Relaxed structures from a DFT study of the reaction O-H* + HfCl4 → O-HfCl3* + HCl (first ligand exchange) on hydroxylated α-Al2O3(0001), with 15.3 bridging OH per nm²

They can include metastable forms and reference structures, such as a clean host or a free molecule. Learned potentials proposed many of the starting structures, and made any amorphous part.

A slab (Al49Cl4H21HfO84), relaxed in r2SCAN+rVV10 with the first 35 atoms held:
159
Lattice="12.5758 0 0 -6.2879 10.891 0 0 0 22.5" pbc="T T F"
Al 0.001 0 6
Al 8.085 1.556 6
Al 3.594 3.112 6
Al -0.897 4.668 6
Al 7.187 6.224 6
Al 2.696 7.78 6
Al -1.796 9.335 6
O 11.002 0.59 6.137
O 1.299 1.069 6.137
O 3.871 1.453 6.137
O 6.511 2.146 6.137
O 9.383 2.625 6.137
O -0.621 3.009 6.137
O 2.019 3.702 6.137
O 4.892 4.181 6.137
O 7.464 4.565 6.137
O -2.472 5.258 6.137
O 0.401 5.737 6.137
O 2.972 6.121 6.137
O 5.612 6.814 6.137
O -4.091 7.293 6.137
O -1.519 7.677 6.137
O 1.121 8.369 6.137
O 3.994 8.848 6.137
O 6.565 9.233 6.137
O -3.37 9.925 6.137
O -0.498 10.404 6.137
O 2.074 10.789 6.137
Al 5.391 1.038 7.002
Al 0.899 2.594 7.002
Al 8.984 4.149 7.002
Al 4.492 5.705 7.002
Al 0.001 7.261 7.002
Al -4.491 8.817 7.002
Al 3.594 10.373 7.002
Al 2.695 0.516 7.281
Al 10.778 2.072 7.282
Al 6.291 3.63 7.282
Al 1.797 5.188 7.274
Al -2.697 6.745 7.28
Al 5.393 8.299 7.283
Al 0.898 9.857 7.283
O 4.277 0.068 8.282
O 6.79 0.561 8.281
O 9.599 0.934 8.284
O -0.217 1.618 8.284
O 2.296 2.113 8.274
O 5.109 2.491 8.278
O 7.87 3.177 8.285
O 10.38 3.667 8.276
O 0.613 4.042 8.275
O 3.378 4.731 8.277
O 5.892 5.225 8.28
O 8.7 5.599 8.28
O -1.118 6.291 8.272
O 1.399 6.784 8.276
O 4.209 7.156 8.274
O 6.973 7.844 8.28
O -3.092 8.34 8.277
O -0.285 8.713 8.282
O 2.475 9.404 8.281
O 4.992 9.895 8.282
O -4.775 10.266 8.278
Al 3.599 3.104 9.133
Al -0.907 4.666 9.127
Al 2.698 7.789 9.146
Al 8.088 1.555 9.162
Al 7.194 6.226 9.158
Al -1.803 9.338 9.161
Al 6.292 10.881 9.161
Al 5.394 1.034 9.621
Al 0.886 2.568 9.6
Al 8.973 4.148 9.621
Al 4.512 5.709 9.599
Al -0.018 7.281 9.602
Al -4.488 8.817 9.62
Al 3.595 10.378 9.624
O 2.204 3.591 10.442
O 0.202 5.627 10.429
O 2.973 6.342 10.436
O 8.363 0.125 10.472
O 11.19 0.482 10.488
O 1.116 0.953 10.462
O 3.865 1.68 10.457
O 6.69 2.041 10.476
O 9.202 2.523 10.48
O -0.621 3.226 10.468
O 4.692 4.085 10.478
O 7.458 4.789 10.473
O -2.287 5.148 10.462
O 5.804 6.706 10.454
O 8.307 7.185 10.472
O -1.528 7.899 10.463
O 1.305 8.24 10.481
O 3.805 8.737 10.459
O 6.565 9.452 10.469
O -3.183 9.814 10.472
O -0.676 10.293 10.469
Al 1.792 5.202 11.213
Al 2.697 0.517 11.411
Al 10.767 2.061 11.431
Al 6.291 3.635 11.429
Al -2.691 6.743 11.41
Al 5.39 8.29 11.406
Al 0.91 9.859 11.411
Al 8.054 1.582 11.738
Al 3.594 3.117 11.695
Al -0.928 4.655 11.68
Al 7.163 6.244 11.728
Al 2.688 7.793 11.73
Al -1.797 9.351 11.737
Al 6.28 10.889 11.737
H 0.831 3.26 12.544
O -1.256 6.187 12.536
O 4.215 7.299 12.521
O 6.924 0.448 12.602
O 9.582 1.119 12.61
O -0.382 1.552 12.568
O 2.42 2.055 12.568
O 5.095 2.688 12.582
O 7.657 3.105 12.633
O -1.999 3.552 12.63
O 0.707 4.239 12.559
O 3.135 4.71 12.615
O 6.005 5.133 12.591
H 3.91 5.317 12.647
O 8.699 5.772 12.589
O 1.543 6.574 12.626
H 0.651 6.982 12.649
O 6.766 7.763 12.622
O -2.927 8.219 12.614
O -0.248 8.865 12.567
O 2.266 9.298 12.623
O 5.134 9.769 12.607
O -4.758 10.444 12.587
O -2.223 10.877 12.62
H 4.809 0.606 12.689
H 8.395 3.735 12.678
H 7.509 8.387 12.655
H 3.029 9.894 12.707
H 7.231 0.2 13.477
H 9.669 1.428 13.513
H -0.346 1.724 13.515
H 2.668 1.924 13.494
H 5.148 2.885 13.522
H -1.665 3.431 13.531
H 6.242 4.914 13.495
H 8.784 6.029 13.508
H -1.224 6.254 13.5
H 4.288 7.344 13.482
H -2.654 8.062 13.52
H -0.082 9.011 13.501
H 5.426 9.463 13.469
H -4.563 10.67 13.497
Hf 1.735 5.013 14.35
Cl 0.069 3.305 15.229
Cl 3.264 3.328 15.305
Cl 0.016 6.536 15.273
Cl 3.311 6.579 15.336

A slab (Al49Cl4H21HfO84), relaxed in r2SCAN+rVV10 with the first 35 atoms held:
159
Lattice="12.5758 0 0 -6.2879 10.891 0 0 0 22.5" pbc="T T F"
Al 0.001 0 6
Al 8.085 1.556 6
Al 3.594 3.112 6
Al -0.897 4.668 6
Al 7.187 6.224 6
Al 2.696 7.78 6
Al -1.796 9.335 6
O 11.002 0.59 6.137
O 1.299 1.069 6.137
O 3.871 1.453 6.137
O 6.511 2.146 6.137
O 9.383 2.625 6.137
O -0.621 3.009 6.137
O 2.019 3.702 6.137
O 4.892 4.181 6.137
O 7.464 4.565 6.137
O -2.472 5.258 6.137
O 0.401 5.737 6.137
O 2.972 6.121 6.137
O 5.612 6.814 6.137
O -4.091 7.293 6.137
O -1.519 7.677 6.137
O 1.121 8.369 6.137
O 3.994 8.848 6.137
O 6.565 9.233 6.137
O -3.37 9.925 6.137
O -0.498 10.404 6.137
O 2.074 10.789 6.137
Al 5.391 1.038 7.002
Al 0.899 2.594 7.002
Al 8.984 4.149 7.002
Al 4.492 5.705 7.002
Al 0.001 7.261 7.002
Al -4.491 8.817 7.002
Al 3.594 10.373 7.002
Al 2.695 0.516 7.282
Al 10.778 2.072 7.282
Al 6.291 3.63 7.282
Al 1.797 5.188 7.273
Al -2.697 6.745 7.28
Al 5.393 8.299 7.283
Al 0.899 9.857 7.283
O 4.277 0.068 8.282
O 6.79 0.561 8.281
O 9.599 0.933 8.284
O -0.217 1.617 8.283
O 2.296 2.113 8.274
O 5.109 2.491 8.278
O 7.87 3.176 8.285
O 10.381 3.667 8.275
O 0.612 4.042 8.275
O 3.378 4.731 8.277
O 5.892 5.225 8.28
O 8.7 5.598 8.28
O -1.118 6.291 8.272
O 1.399 6.784 8.276
O 4.209 7.156 8.274
O 6.973 7.844 8.28
O -3.092 8.34 8.277
O -0.285 8.713 8.282
O 2.476 9.404 8.281
O 4.992 9.895 8.283
O -4.775 10.267 8.278
Al 3.599 3.104 9.134
Al -0.907 4.666 9.127
Al 2.698 7.789 9.145
Al 8.087 1.555 9.162
Al 7.194 6.226 9.158
Al -1.803 9.339 9.161
Al -6.283 10.881 9.16
Al 5.393 1.034 9.621
Al 0.886 2.568 9.6
Al 8.973 4.148 9.621
Al 4.513 5.709 9.599
Al -0.018 7.281 9.602
Al -4.487 8.817 9.621
Al 3.596 10.378 9.624
O 2.204 3.591 10.441
O 0.203 5.627 10.427
O 2.973 6.342 10.436
O 8.364 0.124 10.473
O 11.189 0.482 10.488
O 1.115 0.953 10.463
O 3.865 1.68 10.457
O 6.69 2.04 10.476
O 9.201 2.523 10.479
O -0.621 3.225 10.468
O 4.692 4.085 10.479
O 7.458 4.789 10.473
O -2.287 5.148 10.462
O 5.804 6.706 10.455
O 8.307 7.185 10.472
O -1.529 7.899 10.462
O 1.305 8.24 10.48
O 3.806 8.737 10.46
O 6.565 9.453 10.469
O -3.182 9.815 10.471
O -0.675 10.292 10.47
Al 1.792 5.201 11.212
Al 2.698 0.517 11.412
Al 10.767 2.062 11.429
Al 6.291 3.635 11.428
Al -2.691 6.743 11.411
Al 5.391 8.291 11.406
Al 0.91 9.858 11.411
Al 12.569 0 11.736
Al 8.053 1.58 11.737
Al 3.593 3.118 11.697
Al -0.929 4.654 11.681
Al 7.163 6.244 11.73
Al 2.69 7.793 11.729
Al -1.796 9.35 11.737
O -1.256 6.188 12.532
O 4.215 7.299 12.521
O 6.925 0.446 12.603
O 9.582 1.12 12.612
O -0.378 1.556 12.569
O 2.421 2.053 12.567
O 5.096 2.688 12.582
O 7.657 3.104 12.633
H 0.823 3.26 12.55
O -2.001 3.552 12.63
O 0.705 4.239 12.56
O 3.132 4.711 12.615
O 6.006 5.133 12.592
H 3.906 5.319 12.648
O 8.699 5.771 12.587
O 1.541 6.576 12.624
H 0.651 6.99 12.64
O 6.766 7.764 12.622
O -2.927 8.218 12.613
O -0.246 8.864 12.567
O 2.266 9.296 12.624
O 5.135 9.771 12.607
O -4.757 10.443 12.586
O -2.222 10.876 12.62
H 4.811 0.603 12.691
H 8.395 3.733 12.675
H 7.509 8.388 12.654
H 3.029 9.892 12.71
H 7.232 0.194 13.476
H 9.659 1.442 13.512
H -0.374 1.704 13.52
H 2.662 1.929 13.495
H 5.154 2.882 13.522
H -1.666 3.435 13.531
H 6.241 4.914 13.497
H 8.792 6.009 13.511
H -1.222 6.269 13.495
H 4.29 7.349 13.483
H -2.667 8.061 13.523
H -0.077 8.996 13.502
H 5.43 9.463 13.468
H -4.559 10.666 13.496
Hf 1.72 5.027 14.349
Cl 0.036 3.346 15.236
Cl 3.237 3.33 15.303
Cl 0.015 6.578 15.263
Cl 3.306 6.579 15.339

A slab (Al49Cl4H21HfO84), relaxed in r2SCAN+rVV10 with the first 35 atoms held:
159
Lattice="12.5758 0 0 -6.2879 10.891 0 0 0 22.5" pbc="T T F"
Al 0.001 0 6
Al 8.085 1.556 6
Al 3.594 3.112 6
Al -0.897 4.668 6
Al 7.187 6.224 6
Al 2.696 7.78 6
Al -1.796 9.335 6
O 11.002 0.59 6.137
O 1.299 1.069 6.137
O 3.871 1.453 6.137
O 6.511 2.146 6.137
O 9.383 2.625 6.137
O -0.621 3.009 6.137
O 2.019 3.702 6.137
O 4.892 4.181 6.137
O 7.464 4.565 6.137
O -2.472 5.258 6.137
O 0.401 5.737 6.137
O 2.972 6.121 6.137
O 5.612 6.814 6.137
O -4.091 7.293 6.137
O -1.519 7.677 6.137
O 1.121 8.369 6.137
O 3.994 8.848 6.137
O 6.565 9.233 6.137
O -3.37 9.925 6.137
O -0.498 10.404 6.137
O 2.074 10.788 6.137
Al 5.39 1.038 7.002
Al 0.899 2.594 7.002
Al 8.984 4.149 7.002
Al 4.492 5.705 7.002
Al 0.001 7.261 7.002
Al -4.49 8.817 7.002
Al 3.594 10.373 7.002
Al 2.694 0.517 7.284
Al 10.78 2.073 7.281
Al 6.292 3.63 7.281
Al 1.797 5.188 7.28
Al -2.696 6.743 7.278
Al 5.391 8.3 7.284
Al 0.9 9.855 7.279
O 4.276 0.069 8.28
O 6.79 0.556 8.274
O 9.601 0.93 8.277
O -0.212 1.623 8.281
O 2.297 2.126 8.292
O 5.11 2.493 8.284
O 7.871 3.174 8.278
O 10.382 3.668 8.272
O 0.622 4.046 8.289
O 3.378 4.728 8.289
O 5.886 5.221 8.284
O 8.696 5.598 8.275
O -1.121 6.291 8.268
O 1.4 6.782 8.276
O 4.204 7.151 8.282
O 6.969 7.844 8.278
O -3.094 8.339 8.275
O -0.287 8.713 8.277
O 2.48 9.401 8.275
O 4.994 9.894 8.278
O -4.774 10.271 8.277
Al -0.911 4.668 9.138
Al 0.004 0 9.157
Al 8.091 1.548 9.152
Al 3.605 3.11 9.151
Al 7.189 6.222 9.152
Al 2.693 7.786 9.151
Al -1.803 9.337 9.153
Al 5.397 1.028 9.613
Al 0.898 2.594 9.622
Al 8.975 4.14 9.612
Al 4.496 5.707 9.615
Al -0.014 7.285 9.595
Al -4.495 8.815 9.614
Al 3.599 10.368 9.616
O 0.173 5.642 10.42
O 8.367 0.11 10.462
O 11.193 0.477 10.467
O 1.12 0.968 10.469
O 3.863 1.675 10.452
O 6.708 2.024 10.451
O 9.206 2.511 10.462
O -0.62 3.235 10.461
O 2.226 3.624 10.529
O 4.693 4.084 10.513
O 7.457 4.782 10.461
O -2.299 5.138 10.46
O 2.969 6.311 10.477
O 5.802 6.7 10.461
O 8.299 7.181 10.458
O -1.526 7.899 10.459
O 1.314 8.25 10.454
O 3.814 8.729 10.458
O 6.569 9.459 10.464
O -3.186 9.811 10.462
O -0.678 10.29 10.465
Al 1.7 5.227 11.289
Al 2.696 0.504 11.402
Al 10.785 2.067 11.398
Al 6.318 3.61 11.388
Al -2.704 6.734 11.389
Al 5.407 8.3 11.402
Al 0.912 9.836 11.393
Al 12.559 0.02 11.736
Al 8.075 1.56 11.724
Al 3.617 3.072 11.724
Al -0.936 4.676 11.713
Al 7.163 6.241 11.725
Al 2.712 7.79 11.732
Al -1.812 9.346 11.723
O 5.164 2.599 12.522
O 0.651 4.246 12.538
O 1.616 6.61 12.531
O 4.253 7.324 12.543
O 6.945 0.426 12.601
O 9.613 1.095 12.569
O -0.418 1.546 12.623
O 2.456 2.012 12.595
O 7.673 3.089 12.609
O -2.038 3.554 12.613
O 6.019 5.106 12.597
O 8.699 5.757 12.561
O -1.323 6.204 12.605
H -0.615 6.868 12.618
O 6.778 7.764 12.617
O -2.95 8.219 12.594
O -0.271 8.851 12.569
O 2.273 9.295 12.627
O 5.139 9.783 12.601
O -4.763 10.446 12.575
O -2.216 10.865 12.615
H 4.819 0.594 12.655
H 0.334 2.158 12.665
H 8.424 3.703 12.658
H 7.537 8.368 12.654
H 3.026 9.908 12.68
H 4.289 5.119 12.759
O 3.463 4.585 13
H 5.4 2.706 13.45
H 7.297 0.175 13.459
H 9.781 1.319 13.484
H 2.693 1.765 13.495
H -1.68 3.294 13.465
H 0.681 4.559 13.452
H 6.325 4.835 13.472
H 8.859 5.964 13.482
H 1.462 6.54 13.478
H 4.392 7.468 13.483
H -2.622 7.963 13.459
H -0.116 9.116 13.477
H 5.455 9.506 13.464
H -4.591 10.653 13.494
Hf 3.351 4.593 15.011
Cl 1.097 5.445 15.418
Cl 5.569 3.763 15.497
Cl 4.122 6.732 15.727
Cl 2.531 2.48 15.763

A slab (Al49Cl3H20HfO84), relaxed in r2SCAN+rVV10 with the first 35 atoms held:
157
Lattice="12.5758 0 0 -6.2879 10.891 0 0 0 22.5" pbc="T T F"
Al 0.001 0 6
Al 8.085 1.556 6
Al 3.594 3.112 6
Al -0.897 4.668 6
Al 7.187 6.224 6
Al 2.696 7.78 6
Al -1.796 9.335 6
O 11.002 0.59 6.137
O 1.299 1.069 6.137
O 3.871 1.453 6.137
O 6.511 2.146 6.137
O 9.383 2.625 6.137
O -0.621 3.009 6.137
O 2.019 3.702 6.137
O 4.892 4.181 6.137
O 7.464 4.565 6.137
O -2.472 5.258 6.137
O 0.401 5.737 6.137
O 2.972 6.121 6.137
O 5.612 6.814 6.137
O -4.091 7.293 6.137
O -1.519 7.677 6.137
O 1.121 8.369 6.137
O 3.994 8.848 6.137
O 6.565 9.233 6.137
O -3.37 9.925 6.137
O -0.498 10.404 6.137
O 2.074 10.789 6.137
Al 5.391 1.038 7.002
Al 0.899 2.594 7.002
Al 8.984 4.149 7.002
Al 4.492 5.705 7.002
Al 0.001 7.261 7.002
Al -4.491 8.817 7.002
Al 3.594 10.373 7.002
Al 2.695 0.516 7.28
Al 10.78 2.074 7.281
Al 6.292 3.63 7.281
Al 1.796 5.187 7.277
Al -2.695 6.744 7.281
Al 5.392 8.299 7.282
Al 0.899 9.857 7.281
O 4.277 0.068 8.28
O 6.79 0.562 8.279
O 9.599 0.934 8.278
O -0.214 1.619 8.281
O 2.298 2.115 8.275
O 5.11 2.491 8.279
O 7.87 3.178 8.283
O 10.383 3.668 8.278
O 0.614 4.045 8.279
O 3.377 4.732 8.281
O 5.889 5.224 8.28
O 8.7 5.598 8.28
O -1.117 6.291 8.275
O 1.399 6.786 8.277
O 4.205 7.153 8.279
O 6.972 7.843 8.278
O -3.092 8.338 8.276
O -0.285 8.714 8.28
O 2.476 9.403 8.28
O 4.992 9.893 8.278
O -4.774 10.266 8.276
Al 3.6 3.106 9.136
Al -0.907 4.667 9.145
Al 2.694 7.786 9.148
Al 8.09 1.557 9.157
Al 7.19 6.223 9.153
Al -1.803 9.339 9.155
Al -6.284 10.882 9.157
Al 5.395 1.036 9.617
Al 0.893 2.573 9.605
Al 8.982 4.15 9.621
Al 4.499 5.709 9.607
Al -0.015 7.283 9.6
Al -4.49 8.814 9.616
Al 3.596 10.376 9.615
O 0.203 5.641 10.435
O 8.365 0.129 10.462
O 11.19 0.478 10.468
O 1.118 0.952 10.459
O 3.868 1.676 10.457
O 6.695 2.04 10.474
O 9.206 2.524 10.475
O -0.606 3.231 10.471
O 2.207 3.594 10.452
O 4.692 4.081 10.483
O 7.46 4.788 10.471
O -2.28 5.138 10.474
O 2.959 6.335 10.461
O 5.801 6.703 10.456
O 8.305 7.182 10.467
O -1.525 7.9 10.463
O 1.305 8.253 10.476
O 3.808 8.735 10.456
O 6.566 9.451 10.465
O -3.181 9.81 10.465
O -0.675 10.296 10.466
Al 1.762 5.184 11.25
Al 2.701 0.502 11.405
Al 10.791 2.068 11.406
Al 6.292 3.633 11.411
Al -2.693 6.732 11.401
Al 5.396 8.294 11.405
Al 0.914 9.87 11.394
Al 12.559 0.009 11.732
Al 8.072 1.589 11.733
Al 3.579 3.105 11.698
Al -0.876 4.655 11.728
Al 7.16 6.244 11.721
Al 2.7 7.816 11.728
Al -1.796 9.341 11.725
O 2.424 2.017 12.548
O -1.276 6.219 12.538
O 4.221 7.311 12.528
O 6.939 0.456 12.607
O 9.61 1.111 12.576
O -0.41 1.533 12.624
O 5.097 2.676 12.575
O 7.655 3.105 12.633
O -1.994 3.55 12.636
O 0.682 4.344 12.632
O 3.164 4.691 12.646
O 6.003 5.128 12.59
O 8.689 5.77 12.595
H 0.653 7.079 12.643
O 6.768 7.763 12.621
O -2.94 8.222 12.603
H 7.51 8.389 12.649
O -0.243 8.875 12.577
O 2.281 9.333 12.61
O 5.128 9.777 12.592
O -4.764 10.436 12.577
O -2.215 10.861 12.62
H 4.815 0.594 12.671
H 0.358 2.126 12.67
H 8.391 3.737 12.687
H 3.949 5.285 12.667
O 1.556 6.69 12.667
H 3.041 9.938 12.659
H 7.302 0.189 13.456
H 9.777 1.341 13.49
H 2.572 1.882 13.489
H 5.258 2.833 13.505
H -1.606 3.263 13.468
H 6.282 4.906 13.482
H 8.756 6.069 13.503
H -1.347 6.188 13.497
H 4.32 7.347 13.485
H -2.657 8.063 13.505
H -0.107 9.143 13.488
H 5.413 9.502 13.466
H -4.6 10.672 13.491
Hf 1.654 5.05 14.203
Cl 3.429 6.282 15.342
Cl 1.93 3.02 15.448
Cl -0.209 5.984 15.42

A slab (Al49Cl3H20HfO84), relaxed in r2SCAN+rVV10 with the first 35 atoms held:
157
Lattice="12.5758 0 0 -6.2879 10.891 0 0 0 22.5" pbc="T T F"
Al 0.001 0 6
Al 8.085 1.556 6
Al 3.594 3.112 6
Al -0.897 4.668 6
Al 7.187 6.224 6
Al 2.696 7.78 6
Al -1.796 9.335 6
O 11.002 0.59 6.137
O 1.299 1.069 6.137
O 3.871 1.453 6.137
O 6.511 2.146 6.137
O 9.383 2.625 6.137
O -0.621 3.009 6.137
O 2.019 3.702 6.137
O 4.892 4.181 6.137
O 7.464 4.565 6.137
O -2.472 5.258 6.137
O 0.401 5.737 6.137
O 2.972 6.121 6.137
O 5.612 6.814 6.137
O -4.091 7.293 6.137
O -1.519 7.677 6.137
O 1.121 8.369 6.137
O 3.994 8.848 6.137
O 6.565 9.233 6.137
O -3.37 9.925 6.137
O -0.498 10.404 6.137
O 2.074 10.789 6.137
Al 5.391 1.038 7.002
Al 0.899 2.594 7.002
Al 8.984 4.149 7.002
Al 4.492 5.705 7.002
Al 0.001 7.261 7.002
Al -4.491 8.817 7.002
Al 3.594 10.373 7.002
Al 2.695 0.517 7.28
Al 10.78 2.075 7.282
Al 6.291 3.63 7.281
Al 1.795 5.187 7.278
Al -2.695 6.742 7.281
Al 5.393 8.299 7.281
Al 0.9 9.857 7.28
O 4.279 0.066 8.284
O 6.789 0.558 8.282
O 9.599 0.933 8.278
O -0.214 1.623 8.282
O 2.298 2.115 8.274
O 5.109 2.489 8.279
O 7.868 3.175 8.282
O 10.382 3.666 8.277
O 0.613 4.049 8.283
O 3.376 4.733 8.28
O 5.887 5.224 8.278
O 8.698 5.597 8.278
O -1.116 6.292 8.278
O 1.399 6.787 8.279
O 4.205 7.154 8.277
O 6.971 7.844 8.275
O -3.091 8.338 8.276
O -0.284 8.715 8.283
O 2.477 9.403 8.28
O 4.994 9.897 8.277
O -4.773 10.267 8.275
Al 3.599 3.106 9.136
Al 2.697 7.786 9.144
Al 8.09 1.556 9.157
Al -0.911 4.666 9.157
Al 7.188 6.222 9.152
Al -1.803 9.336 9.154
Al -6.281 10.888 9.158
Al 5.394 1.032 9.619
Al 0.891 2.58 9.609
Al 8.977 4.147 9.621
Al 4.501 5.707 9.606
Al -0.012 7.282 9.6
Al -4.492 8.816 9.611
Al 3.603 10.382 9.613
O 5.801 6.706 10.45
O 3.821 8.739 10.449
O 8.368 0.125 10.46
O 11.193 0.486 10.468
O 1.12 0.957 10.459
O 3.867 1.672 10.46
O 6.692 2.031 10.475
O 9.202 2.521 10.474
O -0.6 3.244 10.481
O 2.206 3.596 10.45
O 4.691 4.077 10.478
O 7.448 4.782 10.463
O -2.282 5.133 10.463
O 0.204 5.659 10.454
O 2.962 6.339 10.461
O 8.294 7.179 10.453
O -1.523 7.898 10.469
O 1.309 8.251 10.483
O 6.571 9.459 10.46
O -3.18 9.811 10.462
O -0.671 10.287 10.48
Al 1.765 5.186 11.257
Al 2.7 0.504 11.409
Al 10.792 2.082 11.41
Al 6.289 3.627 11.41
Al -2.723 6.719 11.377
Al 5.419 8.306 11.401
Al 0.925 9.86 11.382
Al 12.562 0.022 11.733
Al 8.068 1.581 11.733
Al 3.576 3.105 11.697
Al 7.145 6.238 11.726
Al 2.749 7.82 11.716
Al -1.81 9.335 11.722
Al -0.878 4.689 11.758
O 4.26 7.324 12.52
O 6.938 0.427 12.608
O 9.607 1.111 12.577
O -0.414 1.542 12.627
O 2.423 2.02 12.551
O 5.093 2.67 12.576
O 7.647 3.095 12.631
O -2.002 3.558 12.625
O 0.688 4.397 12.645
O 3.162 4.694 12.627
O 5.987 5.122 12.584
O 8.672 5.741 12.551
O -1.414 6.186 12.606
O 6.78 7.768 12.613
O -2.966 8.222 12.581
H 7.543 8.369 12.644
O -0.257 8.809 12.617
O 2.287 9.329 12.6
O 5.135 9.787 12.588
O -4.762 10.444 12.575
O -2.208 10.853 12.624
H 4.815 0.594 12.673
H 0.348 2.14 12.686
H 8.381 3.732 12.672
H 3.962 5.268 12.658
O 1.639 6.732 12.714
H 3.033 9.951 12.66
H 0.851 7.302 12.796
H -0.842 6.913 12.857
H 7.315 0.173 13.454
H 9.779 1.34 13.491
H 2.548 1.894 13.497
H 5.254 2.844 13.503
H -1.648 3.306 13.482
H 6.24 4.925 13.489
H 8.891 5.919 13.466
H 4.372 7.311 13.476
H -2.73 7.998 13.483
H -0.156 9.171 13.502
H 5.42 9.506 13.46
H -4.597 10.667 13.492
Hf 1.685 5.076 14.227
Cl 3.651 6.057 15.313
Cl 1.74 3.014 15.447
Cl 0.03 6.282 15.433

A slab (Al49Cl3H20HfO84), relaxed in r2SCAN+rVV10 with the first 35 atoms held:
157
Lattice="12.5758 0 0 -6.2879 10.891 0 0 0 22.5" pbc="T T F"
Al 0.001 0 6
Al 8.085 1.556 6
Al 3.594 3.112 6
Al -0.897 4.668 6
Al 7.187 6.224 6
Al 2.696 7.78 6
Al -1.796 9.335 6
O 11.002 0.59 6.137
O 1.299 1.069 6.137
O 3.871 1.453 6.137
O 6.511 2.146 6.137
O 9.383 2.625 6.137
O -0.621 3.009 6.137
O 2.019 3.702 6.137
O 4.892 4.181 6.137
O 7.464 4.565 6.137
O -2.472 5.258 6.137
O 0.401 5.737 6.137
O 2.972 6.121 6.137
O 5.612 6.814 6.137
O -4.091 7.293 6.137
O -1.519 7.677 6.137
O 1.121 8.369 6.137
O 3.994 8.848 6.137
O 6.565 9.233 6.137
O -3.37 9.925 6.137
O -0.498 10.404 6.137
O 2.074 10.789 6.137
Al 5.391 1.038 7.002
Al 0.899 2.594 7.002
Al 8.984 4.149 7.002
Al 4.492 5.705 7.002
Al 0.001 7.261 7.002
Al -4.491 8.817 7.002
Al 3.594 10.373 7.002
Al 2.695 0.516 7.282
Al 10.778 2.072 7.282
Al 6.292 3.629 7.28
Al 1.797 5.19 7.277
Al -2.695 6.744 7.28
Al 5.391 8.299 7.28
Al 0.899 9.856 7.282
O 4.273 0.069 8.286
O 6.786 0.559 8.28
O 9.597 0.933 8.28
O -0.216 1.623 8.285
O 2.295 2.118 8.284
O 5.106 2.489 8.282
O 7.871 3.173 8.283
O 10.386 3.664 8.28
O 0.613 4.044 8.283
O 3.378 4.73 8.277
O 5.893 5.221 8.277
O 8.703 5.596 8.278
O -1.116 6.291 8.275
O 1.4 6.784 8.276
O 4.212 7.155 8.271
O 6.974 7.843 8.277
O -3.093 8.341 8.275
O -0.287 8.715 8.278
O 2.477 9.404 8.276
O 4.992 9.895 8.276
O -4.777 10.27 8.279
Al 3.599 3.112 9.139
Al -0.905 4.67 9.141
Al 8.086 1.55 9.16
Al 7.196 6.221 9.152
Al 2.702 7.789 9.152
Al -1.802 9.336 9.16
Al 6.286 10.886 9.155
Al 5.387 1.034 9.62
Al 0.892 2.583 9.607
Al 8.98 4.14 9.618
Al 4.513 5.708 9.595
Al -0.01 7.283 9.604
Al -4.494 8.812 9.613
Al 3.588 10.372 9.62
O 0.208 5.633 10.443
O 2.987 6.344 10.425
O 5.812 6.696 10.447
O 8.355 0.12 10.466
O 11.185 0.476 10.473
O 1.103 0.961 10.474
O 3.85 1.683 10.469
O 6.69 2.035 10.472
O 9.204 2.517 10.478
O -0.597 3.226 10.5
O 2.198 3.615 10.473
O 4.697 4.079 10.476
O 7.462 4.781 10.465
O -2.28 5.133 10.459
O 8.307 7.18 10.461
O -1.529 7.902 10.455
O 1.307 8.252 10.464
O 3.802 8.737 10.455
O 6.558 9.447 10.46
O -3.193 9.812 10.469
O -0.69 10.297 10.474
Al 1.804 5.255 11.253
Al 2.678 0.509 11.395
Al 10.784 2.063 11.42
Al 6.297 3.625 11.406
Al -2.69 6.737 11.386
Al 5.387 8.275 11.39
Al 0.9 9.848 11.404
Al 8.061 1.571 11.737
Al 3.588 3.121 11.702
Al -0.908 4.683 11.712
Al 7.173 6.236 11.724
Al 2.669 7.79 11.748
Al -1.822 9.362 11.74
Al 6.245 10.86 11.728
O 4.233 7.301 12.504
O 4.037 0.006 12.617
O 6.924 0.442 12.602
O 9.599 1.105 12.575
O 2.353 2.078 12.573
O 5.096 2.652 12.575
O 7.652 3.095 12.63
O -1.986 3.553 12.625
O 6.016 5.116 12.588
H 4 5.248 12.642
O 8.715 5.752 12.56
O -1.304 6.204 12.58
O 1.614 6.6 12.613
H -0.597 6.867 12.636
O 6.77 7.752 12.615
O -2.94 8.216 12.61
O -0.277 8.866 12.559
O 2.26 9.309 12.628
O 5.111 9.741 12.589
O -4.774 10.448 12.567
H 4.789 0.62 12.671
O -0.469 1.45 12.681
H 1.057 3.403 12.658
H 8.389 3.726 12.669
O 0.707 4.315 12.651
O 3.214 4.659 12.669
H 7.524 8.362 12.653
H 3.024 9.909 12.673
H 0.36 1.893 12.875
H 7.242 0.171 13.466
H 9.779 1.294 13.496
H 2.563 1.942 13.506
H 5.249 2.854 13.498
H -1.67 3.331 13.504
H 6.293 4.901 13.481
H 8.89 5.973 13.475
H 4.382 7.341 13.453
H -2.587 7.953 13.465
H -0.068 8.949 13.491
H 5.402 9.468 13.462
H -4.574 10.591 13.492
Hf 1.77 5.485 14.232
Cl 1.743 3.298 15.343
Cl 3.677 6.348 15.391
Cl 0.06 6.546 15.485
